Relaxed structures: I41/amd TiO2(112) on Cmcm Gd3NbO7(010)

2 cells of TiO2(112) on 1 of Gd3NbO7(010), with [1-31] along [100]; the film is strained by −1.2% and −3.4% in the plane and +2.6% along its normal. The learned potential PET-MAD placed the film on the substrate, for up to three pairs of terminations. DFT then relaxed up to 6 Å on each side of the interface, with the rest of the substrate held and the rest of the film rigid, and the same atoms of each slab alone.

The interface (24 Gd, 8 Nb, 120 O and 32 Ti atoms), relaxed in r2SCAN+rVV10:
184
Lattice="7.4295 0 0 0 7.5122 0 0 0 56" pbc="T T F"
O 7.335 5.635 7.027
Gd 1.547 5.61 8.287
Gd 5.756 5.65 8.355
O 3.644 5.625 9.055
O 1.539 0.115 9.286
O 1.534 3.604 9.305
O 5.805 3.636 9.342
O 5.791 0.143 9.385
O 7.403 5.635 9.934
Nb 7.361 0.064 10.48
Nb 7.415 3.691 10.469
Gd 3.731 3.886 10.602
Gd 3.456 7.41 10.558
O 7.427 1.883 11.244
O 3.72 1.876 11.654
O 1.549 7.329 11.844
O 1.428 4.003 11.875
O 5.974 3.968 11.896
O 3.734 5.658 11.912
O 6.204 7.237 11.991
Gd 1.722 1.889 12.949
Gd 5.713 1.872 12.948
Gd 5.481 5.612 13.331
Gd 1.943 5.657 13.303
O 0 1.878 14.323
O 0 5.634 14.39
O 2.255 0.239 14.452
O 5.174 0.239 14.452
O 2.255 3.517 14.452
O 5.174 3.517 14.452
O 3.715 5.634 15.059
Gd 0 0 15.756
Nb 3.715 0 15.756
Gd 0 3.756 15.756
Nb 3.715 3.756 15.756
O 3.715 1.878 16.454
O 0 1.878 17.122
O 2.255 3.995 17.061
O 5.174 3.995 17.061
O 2.255 7.274 17.061
O 5.174 7.274 17.061
O 0 5.634 17.19
Gd 1.99 1.878 18.201
Gd 5.439 1.878 18.201
Gd 1.725 5.634 18.583
Gd 5.705 5.634 18.583
O 3.715 1.878 19.595
O 1.46 0.239 19.723
O 5.97 0.239 19.723
O 1.46 3.517 19.723
O 5.97 3.517 19.723
O 3.715 5.634 19.662
O 0 5.634 20.33
Nb 0 0 21.028
Gd 3.715 0 21.028
Nb 0 3.756 21.028
Gd 3.715 3.756 21.028
O 0 1.878 21.725
O 1.46 3.995 22.332
O 5.97 3.995 22.332
O 1.46 7.274 22.332
O 5.97 7.274 22.332
O 3.715 1.878 22.393
O 3.715 5.634 22.461
Gd 5.67 1.849 23.451
Gd 1.763 1.901 23.455
Gd 5.425 5.598 23.879
Gd 2.007 5.674 23.883
O 2.503 0.302 24.85
O 0.002 1.88 24.885
O 4.945 3.448 24.872
O 5.239 0.186 24.967
O 2.2 3.564 24.985
O 0 5.618 25.108
O 3.719 5.633 25.666
Gd 7.217 0.097 26.227
Gd 0.207 3.642 26.237
Nb 3.716 3.784 26.363
Nb 3.725 7.488 26.372
O 3.73 1.884 27.07
O 5.326 3.934 27.437
O 2.102 7.346 27.403
O 5.31 7.44 27.539
O 2.126 3.81 27.575
O 7.406 1.85 27.661
Gd 1.958 1.715 28.618
Gd 5.448 2.054 28.617
O 3.768 1.422 30.055
O 0.54 2.427 30.402
O 5.483 3.612 30.425
O 4.421 6.269 30.405
O 1.595 7.434 30.359
Ti 3.409 0.076 31.18
Ti 7.006 3.552 31.535
Ti 4.383 4.773 31.452
Ti 0.639 0.841 31.573
O 3.065 5.936 32.438
O 2.071 1.127 32.528
O 5.785 4.897 32.533
O 6.777 2.155 32.584
O 4.484 0.74 32.749
O 3.444 3.472 32.653
O 0.777 4.536 32.66
O 7.102 7.197 32.699
Ti 2.466 4.774 33.689
Ti 6.014 0.903 33.834
Ti 3.251 1.898 33.804
Ti 7.033 5.592 33.821
O 4.85 2.136 34.798
O 2.115 3.091 34.78
O 1.178 5.886 34.762
O 5.868 6.831 34.826
O 2.607 0.677 35.177
O 7.241 1.62 35.194
O 6.331 4.43 35.165
O 3.566 5.4 35.155
Ti 1.48 1.921 36.178
Ti 6.022 2.787 36.163
Ti 5.194 5.677 36.178
Ti 2.307 6.543 36.163
O 1.207 0.287 37.19
O 0.215 3.041 37.188
O 4.921 4.043 37.19
O 3.93 6.798 37.188
O 5.33 1.635 37.547
O 1.615 5.391 37.547
O 2.611 2.639 37.551
O 6.325 6.396 37.551
Ti 5.057 0.006 38.558
Ti 4.23 2.896 38.573
Ti 1.342 3.763 38.558
Ti 0.515 6.652 38.573
O 6.68 0.261 39.583
O 3.957 1.262 39.584
O 2.966 4.017 39.583
O 0.242 5.018 39.584
O 0.65 2.611 39.942
O 5.361 3.615 39.946
O 4.365 6.367 39.942
O 1.646 7.371 39.946
Ti 3.265 0.115 40.968
Ti 0.378 0.982 40.952
Ti 6.98 3.872 40.968
Ti 4.093 4.738 40.952
O 2.001 1.236 41.977
O 6.707 2.237 41.979
O 5.716 4.992 41.977
O 2.993 5.993 41.979
O 4.396 0.834 42.34
O 3.401 3.586 42.336
O 0.682 4.59 42.34
O 7.115 7.342 42.336
Ti 3.128 1.957 43.347
Ti 6.843 5.713 43.347
Ti 6.016 1.091 43.362
Ti 2.301 4.847 43.362
O 4.783 2.242 44.351
O 2.013 3.192 44.359
O 1.069 5.998 44.351
O 5.728 6.948 44.359
O 2.499 0.781 44.72
O 7.177 1.749 44.728
O 6.214 4.537 44.72
O 3.462 5.505 44.728
Ti 1.317 1.995 45.742
Ti 5.962 2.957 45.718
Ti 5.032 5.751 45.742
Ti 2.247 6.713 45.718
O 1.161 0.386 46.813
O 0.139 3.117 46.806
O 4.876 4.142 46.813
O 3.853 6.873 46.806
O 5.313 1.715 47.008
O 2.549 2.672 47.017
O 1.598 5.471 47.008
O 6.264 6.428 47.017
Ti 5.057 0.313 48.057
Ti 3.943 2.925 48.078
Ti 1.343 4.069 48.057
Ti 0.228 6.681 48.078
O 6.646 0.28 49.068
O 3.964 1.328 49.07
O 2.931 4.036 49.068
O 0.249 5.084 49.07

The strained slab of I41/amd TiO2(112) alone (64 O and 32 Ti atoms), relaxed in r2SCAN+rVV10:
96
Lattice="7.4295 0 0 0 7.5122 0 0 0 32" pbc="T T F"
O 0.675 2.509 6.696
O 5.434 3.573 6.692
O 4.39 6.265 6.696
O 1.719 7.329 6.692
Ti 0.691 0.913 7.678
Ti 7.017 3.536 7.696
Ti 4.406 4.67 7.678
Ti 3.302 7.292 7.696
O 2.067 1.164 8.762
O 6.759 2.148 8.764
O 5.782 4.92 8.762
O 3.044 5.904 8.764
O 4.496 0.749 8.94
O 3.454 3.46 8.93
O 0.782 4.505 8.939
O 7.169 7.216 8.93
Ti 6.114 0.896 10.041
Ti 3.313 1.841 10.015
Ti 2.399 4.652 10.041
Ti 7.027 5.597 10.015
O 4.888 2.102 11.029
O 2.137 3.07 11.039
O 1.173 5.858 11.029
O 5.852 6.826 11.04
O 2.625 0.66 11.403
O 7.28 1.606 11.408
O 6.34 4.416 11.403
O 3.565 5.362 11.408
Ti 1.499 1.9 12.414
Ti 6.041 2.766 12.399
Ti 5.214 5.656 12.414
Ti 2.326 6.522 12.399
O 1.226 0.265 13.426
O 0.235 3.02 13.424
O 4.941 4.021 13.426
O 3.95 6.776 13.424
O 5.349 1.614 13.783
O 2.63 2.618 13.787
O 1.635 5.37 13.783
O 6.345 6.374 13.787
Ti 4.25 2.875 14.809
Ti 1.362 3.741 14.793
Ti 0.535 6.631 14.809
Ti 5.077 7.497 14.793
O 6.7 0.239 15.819
O 3.977 1.24 15.82
O 2.985 3.995 15.819
O 0.262 4.996 15.82
O 0.67 2.589 16.177
O 5.381 3.593 16.182
O 4.385 6.345 16.177
O 1.666 7.349 16.182
Ti 3.285 0.094 17.203
Ti 0.398 0.96 17.188
Ti 7 3.85 17.203
Ti 4.112 4.716 17.188
O 2.021 1.214 18.213
O 6.727 2.216 18.215
O 5.736 4.97 18.213
O 3.012 5.972 18.215
O 4.416 0.812 18.576
O 3.42 3.564 18.572
O 0.701 4.568 18.576
O 7.135 7.32 18.572
Ti 6.035 1.069 19.598
Ti 3.148 1.935 19.582
Ti 2.321 4.825 19.598
Ti 6.863 5.691 19.582
O 4.803 2.221 20.587
O 2.033 3.17 20.595
O 1.088 5.977 20.587
O 5.748 6.926 20.595
O 2.519 0.759 20.956
O 7.197 1.727 20.964
O 6.233 4.515 20.956
O 3.482 5.483 20.964
Ti 1.337 1.973 21.978
Ti 5.982 2.935 21.954
Ti 5.052 5.729 21.978
Ti 2.267 6.691 21.954
O 1.181 0.364 23.049
O 0.158 3.095 23.042
O 4.896 4.121 23.049
O 3.873 6.851 23.042
O 5.333 1.693 23.243
O 1.618 5.449 23.243
O 2.569 2.65 23.253
O 6.283 6.406 23.253
Ti 5.077 0.291 24.293
Ti 3.962 2.904 24.314
Ti 1.362 4.047 24.293
Ti 0.248 6.66 24.314
O 6.666 0.258 25.304
O 3.984 1.306 25.306
O 2.951 4.014 25.304
O 0.269 5.062 25.306
